Relaxed structures from a DFT study of interstitial C at the asymmetric 35.4° grain boundary (1 -4 1)/(-11 -4 5) (Σ27) in fcc Rh

They can include metastable forms and reference structures, such as a clean host or a free molecule. Learned potentials proposed many of the starting structures, and made any amorphous part.

The boundary with its guest (C2Rh222), relaxed in r2SCAN:
224
Lattice="8.0623 0 -0.0017 2.6874 11.4019 -0.0075 0.5156 1.3682 33.967" pbc="T T T"
Rh 1.344 5.701 0
Rh 6.722 5.709 0.018
Rh 2.685 1.287 0.493
Rh 5.374 1.27 0.458
Rh 8.068 1.27 0.456
Rh 4.023 8.221 0.866
Rh 6.715 8.228 0.856
Rh 9.401 8.229 0.877
Rh 2.69 3.815 1.37
Rh 5.378 3.809 1.378
Rh 8.082 3.797 1.359
Rh 4.028 10.764 1.764
Rh 6.721 10.759 1.761
Rh 9.397 10.773 1.781
Rh 2.676 6.33 2.237
Rh 5.367 6.332 2.236
Rh 8.064 6.327 2.246
Rh 1.348 1.918 2.731
Rh 4.027 1.896 2.723
Rh 6.715 1.912 2.702
Rh 5.386 8.849 3.082
Rh 8.049 8.845 3.089
Rh 2.682 8.855 3.106
Rh 1.37 4.445 3.645
Rh 4.005 4.425 3.616
Rh 6.753 4.414 3.584
Rh 5.381 11.398 3.988
Rh 8.05 11.4 3.991
Rh 10.724 11.394 4.002
Rh 3.987 6.961 4.473
Rh 6.74 6.964 4.468
Rh 9.428 6.975 4.534
Rh 5.381 2.548 4.932
Rh 8.039 2.54 4.99
Rh 2.687 2.579 5.039
Rh 4.046 9.492 5.26
Rh 9.342 9.482 5.29
Rh 6.721 9.505 5.351
Rh 5.398 5.076 5.698
Rh 8.124 5.101 5.821
Rh 2.686 5.163 6.011
Rh 1.336 0.642 6.114
Rh 4.021 0.612 6.34
Rh 6.686 0.631 6.284
Rh 5.324 7.659 6.58
Rh 8.056 7.62 6.721
Rh 1.204 3.037 7.331
Rh 2.62 9.94 7.301
Rh 4.165 3.146 7.359
C 5.296 1.559 7.565
Rh 5.419 10.078 7.567
Rh 2.524 7.384 7.745
Rh 8.031 10.03 7.661
Rh 6.765 4.316 7.752
Rh 4.626 5.713 7.989
Rh 7.015 1.934 8.511
Rh 1.117 0.465 8.554
Rh 2.425 4.847 8.767
Rh 8.287 6.31 8.875
Rh 6.096 7.859 9.039
Rh 4.683 0.848 9.327
Rh 3.817 9.261 9.382
Rh 9.666 10.819 9.503
Rh 2.502 2.375 9.662
Rh 8.322 3.83 9.813
Rh 6.091 5.315 10.027
Rh 3.82 6.796 10.146
Rh 9.623 8.223 10.183
Rh 7.422 9.753 10.339
Rh 5.219 11.226 10.569
Rh 8.302 1.334 10.788
Rh 6.041 2.791 10.862
Rh 3.849 4.253 10.998
Rh 1.592 5.733 11.146
Rh 7.428 7.235 11.28
Rh 5.215 8.689 11.49
Rh 2.941 10.173 11.661
Rh 8.747 11.678 11.778
Rh 3.843 1.727 11.888
Rh 1.606 3.207 12.066
Rh 7.423 4.681 12.211
Rh 5.184 6.161 12.366
Rh 2.928 7.635 12.506
Rh 8.755 9.11 12.618
Rh 6.533 10.598 12.796
Rh 1.609 0.675 12.964
Rh 7.41 2.164 13.129
Rh 5.172 3.63 13.244
Rh 2.943 5.108 13.395
Rh 8.762 6.58 13.543
Rh 6.54 8.059 13.703
Rh 4.291 9.536 13.85
Rh 10.098 11.019 13.997
Rh 5.175 1.099 14.157
Rh 2.946 2.573 14.297
Rh 8.769 4.051 14.449
Rh 6.526 5.529 14.595
Rh 4.277 7.015 14.74
Rh 10.096 8.489 14.885
Rh 7.877 9.96 15.049
Rh 5.636 11.435 15.186
Rh 0.699 1.519 15.333
Rh 6.522 3.002 15.506
Rh 4.286 4.479 15.641
Rh 2.047 5.951 15.779
Rh 7.874 7.427 15.944
Rh 5.633 8.905 16.086
Rh 3.384 10.386 16.228
Rh 9.212 11.87 16.397
Rh 4.284 1.943 16.54
Rh 2.044 3.415 16.681
Rh 7.871 4.897 16.838
Rh 5.629 6.375 16.984
Rh 3.387 7.853 17.13
Rh 9.214 9.335 17.287
Rh 6.974 10.807 17.428
Rh 2.047 0.879 17.57
Rh 7.874 2.363 17.74
Rh 5.625 3.845 17.882
Rh 3.385 5.323 18.024
Rh 9.211 6.799 18.189
Rh 6.972 8.27 18.327
Rh 4.737 9.748 18.461
Rh 10.559 11.231 18.635
Rh 5.622 1.315 18.782
Rh 3.382 2.789 18.919
Rh 1.162 4.261 19.083
Rh 6.981 5.734 19.228
Rh 4.732 7.22 19.373
Rh 2.489 8.698 19.519
Rh 8.312 10.176 19.671
Rh 6.083 11.651 19.811
Rh 1.16 1.731 19.971
Rh 6.967 3.214 20.117
Rh 4.718 4.691 20.265
Rh 2.496 6.17 20.425
Rh 8.315 7.642 20.572
Rh 6.086 9.119 20.724
Rh 3.848 10.586 20.839
Rh 9.649 12.075 21.004
Rh 4.725 2.152 21.172
Rh 2.503 3.64 21.35
Rh 8.33 5.115 21.461
Rh 6.074 6.589 21.602
Rh 3.835 8.069 21.757
Rh 9.652 9.543 21.902
Rh 7.415 11.023 22.08
Rh 2.511 1.072 22.19
Rh 8.317 2.577 22.307
Rh 6.043 4.061 22.478
Rh 3.83 5.514 22.688
Rh 9.666 7.017 22.821
Rh 7.409 8.496 22.97
Rh 5.217 9.959 23.106
Rh 2.956 11.415 23.18
Rh 6.039 1.524 23.399
Rh 3.836 2.997 23.629
Rh 1.635 4.527 23.785
Rh 7.438 5.953 23.822
Rh 5.168 7.435 23.941
Rh 2.936 8.92 24.155
Rh 8.756 10.375 24.306
Rh 1.592 1.931 24.465
Rh 7.441 3.488 24.586
Rh 6.575 11.902 24.641
Rh 5.162 4.89 24.929
Rh 2.971 6.44 25.093
Rh 8.833 7.902 25.201
Rh 10.141 12.284 25.414
Rh 4.243 10.815 25.457
Rh 6.632 7.037 25.978
Rh 8.734 5.366 26.223
Rh 4.494 8.433 26.216
Rh 3.227 2.719 26.306
Rh 5.839 2.672 26.401
C 5.969 11.211 26.393
Rh 7.093 9.603 26.609
Rh 10.054 9.713 26.636
Rh 8.638 2.81 26.667
Rh 3.202 5.13 27.247
Rh 5.934 5.091 27.388
Rh 7.238 12.137 27.628
Rh 4.572 12.119 27.684
Rh 9.922 12.108 27.853
Rh 8.572 7.587 27.957
Rh 3.134 7.649 28.147
Rh 5.861 7.674 28.269
Rh 4.538 3.245 28.617
Rh 1.916 3.267 28.678
Rh 7.212 3.257 28.707
Rh 8.571 10.171 28.929
Rh 3.219 10.209 28.978
Rh 5.877 10.202 29.036
Rh 1.831 5.775 29.434
Rh 4.518 5.786 29.5
Rh 7.271 5.789 29.495
Rh 0.534 1.356 29.966
Rh 3.208 1.35 29.977
Rh 5.877 1.352 29.98
Rh 9.888 8.305 30.323
Rh 4.505 8.336 30.383
Rh 7.253 8.325 30.352
Rh 3.209 3.905 30.879
Rh 5.872 3.901 30.886
Rh 8.576 3.894 30.862
Rh 9.91 10.832 31.237
Rh 7.231 10.854 31.245
Rh 4.543 10.837 31.266
Rh 3.195 6.423 31.722
Rh 5.891 6.417 31.732
Rh 8.582 6.42 31.731
Rh 1.861 1.976 32.187
Rh 4.537 1.991 32.207
Rh 7.23 1.986 32.204
Rh 5.88 8.94 32.59
Rh 8.568 8.934 32.598
Rh 3.176 8.953 32.609
Rh 1.857 4.521 33.091
Rh 4.543 4.522 33.112
Rh 7.235 4.529 33.102
Rh 3.19 11.48 33.512
Rh 5.884 11.48 33.51
Rh 8.573 11.462 33.475
Rh 4.536 7.04 33.95

The clean boundary (Rh222), relaxed in r2SCAN:
222
Lattice="8.0623 0 0 2.6874 11.4019 0 0.3886 1.1635 33.8288" pbc="T T T"
Rh 1.344 5.701 0
Rh 6.723 5.709 0.017
Rh 2.685 1.286 0.496
Rh 5.372 1.27 0.458
Rh 8.066 1.272 0.457
Rh 6.715 8.225 0.849
Rh 4.024 8.22 0.862
Rh 9.401 8.227 0.878
Rh 2.688 3.815 1.376
Rh 5.379 3.811 1.379
Rh 8.084 3.799 1.36
Rh 4.031 10.77 1.776
Rh 6.723 10.76 1.761
Rh 9.394 10.775 1.772
Rh 2.676 6.328 2.239
Rh 5.366 6.33 2.236
Rh 8.064 6.328 2.247
Rh 1.353 1.921 2.737
Rh 4.037 1.903 2.727
Rh 6.715 1.917 2.696
Rh 5.381 8.846 3.075
Rh 8.039 8.846 3.081
Rh 2.673 8.851 3.095
Rh 1.367 4.443 3.645
Rh 4.007 4.422 3.613
Rh 6.758 4.411 3.584
Rh 5.399 11.402 3.994
Rh 8.051 11.415 4.01
Rh 10.721 11.39 3.99
Rh 3.973 6.962 4.473
Rh 6.738 6.969 4.464
Rh 9.424 6.958 4.551
Rh 8.04 2.535 4.978
Rh 2.721 2.557 5.049
Rh 5.395 2.552 5.003
Rh 4.046 9.5 5.241
Rh 6.695 9.509 5.342
Rh 9.324 9.478 5.258
Rh 5.397 5.097 5.668
Rh 8.106 5.092 5.859
Rh 2.686 5.116 6.001
Rh 1.357 0.626 6.096
Rh 6.721 0.606 6.245
Rh 4.065 0.653 6.349
Rh 5.299 7.671 6.577
Rh 8.015 7.637 6.715
Rh 1.145 2.979 7.304
Rh 2.614 9.879 7.257
Rh 4.039 3.082 7.352
Rh 5.494 10.11 7.646
Rh 8.066 10.103 7.567
Rh 6.638 4.14 7.687
Rh 2.472 7.328 7.709
Rh 4.57 5.659 7.939
Rh 6.91 1.798 8.421
Rh 1.05 0.41 8.508
Rh 2.374 4.771 8.725
Rh 8.219 6.204 8.788
Rh 6.03 7.753 9.009
Rh 4.606 0.79 9.157
Rh 3.764 9.167 9.321
Rh 9.607 10.758 9.458
Rh 2.499 2.29 9.566
Rh 8.257 3.72 9.733
Rh 6.032 5.215 9.961
Rh 3.76 6.711 10.104
Rh 9.561 8.133 10.122
Rh 7.359 9.68 10.244
Rh 5.157 11.136 10.502
Rh 8.232 1.255 10.722
Rh 5.956 2.673 10.746
Rh 3.793 4.166 10.941
Rh 1.522 5.633 11.071
Rh 7.371 7.142 11.213
Rh 5.161 8.602 11.433
Rh 2.885 10.079 11.597
Rh 8.685 11.584 11.72
Rh 3.787 1.626 11.813
Rh 1.547 3.116 11.988
Rh 7.359 4.583 12.141
Rh 5.13 6.069 12.302
Rh 2.864 7.544 12.444
Rh 8.692 9.022 12.543
Rh 6.477 10.508 12.727
Rh 1.544 0.585 12.887
Rh 7.346 2.075 13.056
Rh 5.114 3.538 13.171
Rh 2.882 5.017 13.325
Rh 8.7 6.486 13.474
Rh 6.482 7.968 13.64
Rh 4.233 9.445 13.789
Rh 10.04 10.926 13.929
Rh 5.116 1.009 14.09
Rh 2.888 2.479 14.219
Rh 8.709 3.957 14.377
Rh 6.467 5.436 14.528
Rh 4.217 6.923 14.673
Rh 10.033 8.394 14.816
Rh 7.818 9.87 14.983
Rh 5.575 11.343 15.114
Rh 0.638 1.428 15.261
Rh 6.462 2.91 15.437
Rh 4.226 4.386 15.569
Rh 1.987 5.859 15.708
Rh 7.813 7.336 15.879
Rh 5.573 8.812 16.018
Rh 3.321 10.295 16.157
Rh 9.152 11.779 16.331
Rh 4.223 1.851 16.47
Rh 1.986 3.323 16.606
Rh 7.815 4.803 16.768
Rh 5.569 6.283 16.914
Rh 3.324 7.762 17.061
Rh 9.153 9.243 17.222
Rh 6.915 10.715 17.359
Rh 1.986 0.786 17.497
Rh 7.817 2.271 17.672
Rh 5.565 3.753 17.811
Rh 3.325 5.229 17.949
Rh 9.151 6.706 18.121
Rh 6.913 8.18 18.26
Rh 4.676 9.655 18.391
Rh 10.5 11.138 18.568
Rh 5.563 1.222 18.715
Rh 3.32 2.695 18.846
Rh 1.106 4.171 19.012
Rh 6.921 5.642 19.156
Rh 4.671 7.13 19.301
Rh 2.429 8.608 19.452
Rh 8.251 10.086 19.61
Rh 6.022 11.556 19.739
Rh 1.098 1.639 19.9
Rh 6.905 3.12 20.039
Rh 4.656 4.598 20.189
Rh 2.438 6.079 20.355
Rh 8.257 7.548 20.503
Rh 6.024 9.028 20.658
Rh 3.793 10.49 20.773
Rh 9.594 11.98 20.942
Rh 4.662 2.057 21.102
Rh 2.447 3.543 21.286
Rh 8.274 5.021 21.385
Rh 6.009 6.496 21.527
Rh 3.779 7.982 21.688
Rh 9.592 9.449 21.841
Rh 7.352 10.939 22.016
Rh 2.453 0.981 22.109
Rh 8.253 2.487 22.232
Rh 5.977 3.964 22.396
Rh 3.767 5.423 22.616
Rh 9.617 6.932 22.758
Rh 7.346 8.4 22.887
Rh 5.182 9.892 23.083
Rh 2.906 11.31 23.107
Rh 5.981 1.429 23.327
Rh 3.78 2.885 23.585
Rh 1.578 4.433 23.707
Rh 7.378 5.855 23.725
Rh 5.106 7.35 23.867
Rh 2.881 8.845 24.095
Rh 8.639 10.276 24.263
Rh 1.531 1.807 24.37
Rh 7.374 3.398 24.508
Rh 6.532 11.776 24.672
Rh 5.109 4.812 24.82
Rh 2.919 6.361 25.041
Rh 8.764 7.795 25.104
Rh 10.088 12.156 25.321
Rh 4.228 10.768 25.408
Rh 6.569 6.906 25.89
Rh 8.667 5.237 26.12
Rh 4.5 8.425 26.142
Rh 5.644 2.455 26.183
Rh 3.072 2.462 26.262
Rh 7.099 9.483 26.477
Rh 9.993 9.587 26.525
Rh 8.525 2.686 26.571
Rh 3.123 4.928 27.114
Rh 5.84 4.895 27.252
Rh 7.073 11.912 27.48
Rh 4.417 11.959 27.584
Rh 9.781 11.94 27.733
Rh 8.453 7.449 27.828
Rh 3.033 7.473 27.97
Rh 5.741 7.468 28.161
Rh 4.444 3.057 28.487
Rh 1.814 3.087 28.571
Rh 7.092 3.066 28.587
Rh 5.743 10.013 28.826
Rh 8.417 10.008 28.78
Rh 3.098 10.03 28.85
Rh 1.714 5.607 29.278
Rh 4.401 5.597 29.364
Rh 7.166 5.604 29.356
Rh 0.417 1.175 29.839
Rh 3.087 1.15 29.818
Rh 5.74 1.163 29.835
Rh 7.131 8.144 30.215
Rh 9.771 8.122 30.184
Rh 4.38 8.155 30.244
Rh 3.1 3.72 30.748
Rh 8.465 3.714 30.734
Rh 5.757 3.72 30.753
Rh 4.423 10.649 31.132
Rh 9.785 10.644 31.092
Rh 7.101 10.663 31.102
Rh 3.074 6.238 31.582
Rh 5.772 6.235 31.593
Rh 8.462 6.237 31.59
Rh 1.744 1.79 32.057
Rh 4.415 1.806 32.068
Rh 7.108 1.795 32.053
Rh 5.759 8.755 32.45
Rh 3.054 8.767 32.469
Rh 8.45 8.75 32.453
Rh 1.737 4.338 32.951
Rh 4.423 4.34 32.98
Rh 7.114 4.346 32.967
Rh 8.453 11.28 33.333
Rh 3.072 11.294 33.372
Rh 5.766 11.295 33.371
Rh 4.416 6.856 33.811
